Relaxed surfaces of K2HgTe2 (Ibam)

Miller indices refer to the conventional cell with roughly a = 7.4 Å, b = 14.3 Å, c = 7.6 Å. A slab's termination, or an adsorbate's site, needn't be the most stable one. Unless it was free, the lattice is the bulk crystal's, which may come from another functional.

A (211) slab (8 Hg, 16 K and 16 Te atoms), relaxed in r2SCAN+rVV10:
40
Lattice="8.7597 0 0 -0.302 13.4911 0 0 0 27.0452" pbc="T T F"
Te 4.77 8.171 7.47
Hg 3.13 10.141 8.025
K 0.971 1.876 8.094
Te 3.892 3.612 8.352
Hg 3.076 6.24 8.829
K 7.646 9.932 8.821
Te 1.606 12.139 8.766
K 6.711 5.558 9.061
K 4.905 0.28 9.653
Te 0.762 7.286 9.813
Te 7.658 2.348 10.815
Hg 4.871 3.503 11.039
K 3.323 9.103 11.338
K 1.65 4.529 11.83
Te 6.218 11.214 11.83
Te 4.893 6.119 12.027
K 0.705 12.946 12.094
Hg 6.514 0.518 12.702
Te 3.788 1.473 12.795
K 7.787 7.823 12.847
K 6.343 3.699 14.198
Te 1.582 10.049 14.25
Hg 7.616 11.004 14.343
Te 0.477 5.403 15.019
K 4.362 12.067 14.951
Te 7.912 0.307 15.215
K 3.72 6.993 15.216
K 2.047 2.419 15.707
Hg 0.499 8.019 16.006
Te 6.471 9.174 16.23
Te 4.608 4.235 17.233
K 0.466 11.242 17.392
K 7.419 5.963 17.984
K 6.483 1.59 18.224
Hg 2.294 5.281 18.216
Te 3.462 12.874 18.28
Te 1.478 7.91 18.693
Hg 2.24 1.381 19.02
K 4.399 9.646 18.951
Te 0.6 3.351 19.576

A (100) slab (6 Hg, 12 K and 12 Te atoms), relaxed in r2SCAN+rVV10:
30
Lattice="7.2584 0 0 0 14.1725 0 0 0 26.5202" pbc="T T F"
Hg 5.444 0 8.931
K 3.715 5.238 9.088
K 7.173 8.934 9.088
Te 3.661 1.854 9.223
Te 7.227 12.318 9.223
Te 0.01 5.52 9.845
Te 3.619 8.653 9.845
K 0.357 2.11 10.119
K 3.272 12.062 10.119
Hg 1.815 7.086 11.426
Hg 5.444 7.086 11.448
K 3.705 1.956 12.794
K 7.183 12.217 12.794
Te 3.614 5.463 12.985
Te 0.015 8.71 12.985
Te 0.015 1.623 13.535
Te 3.614 12.549 13.535
K 7.183 5.13 13.726
K 3.705 9.042 13.726
Hg 1.815 0 15.094
Hg 5.444 0 15.072
K 3.272 4.976 16.402
K 0.357 9.197 16.402
Te 3.619 1.566 16.675
Te 0.01 12.606 16.675
Te 7.227 5.232 17.297
Te 3.661 8.94 17.297
K 7.173 1.848 17.432
K 3.715 12.324 17.432
Hg 5.444 7.086 17.589

A (130) slab (6 Hg, 12 K and 12 Te atoms), relaxed in r2SCAN+rVV10:
30
Lattice="7.2584 0 0 -3.6292 13.0515 0 0 0 29.2296" pbc="T T F"
K 0 6.589 7.88
Te 3.629 6.446 8.496
Te 0 3.869 10.149
K 3.629 3.208 10.228
Hg 1.818 6.078 10.714
Hg 5.44 6.078 10.714
Te 0 8.272 11.045
K 3.629 8.985 11.063
K 0 0.884 11.875
Te 3.629 0.439 12.393
Te 3.629 5.676 12.923
K 0 5.243 13.545
K 0 10.099 14.036
Te 3.629 10.921 13.976
Hg 1.864 0 14.615
Hg 5.394 0 14.615
K 3.629 2.952 15.193
Te 0 2.13 15.254
K 3.629 7.808 15.684
Te 0 7.376 16.306
Te 0 12.613 16.836
K 3.629 12.168 17.354
K 0 4.066 18.167
Te 3.629 4.78 18.184
Hg -1.811 6.974 18.515
Hg 1.811 6.974 18.515
K 0 9.843 19.001
Te 3.629 9.182 19.081
Te 0 6.605 20.734
K 3.629 6.462 21.35
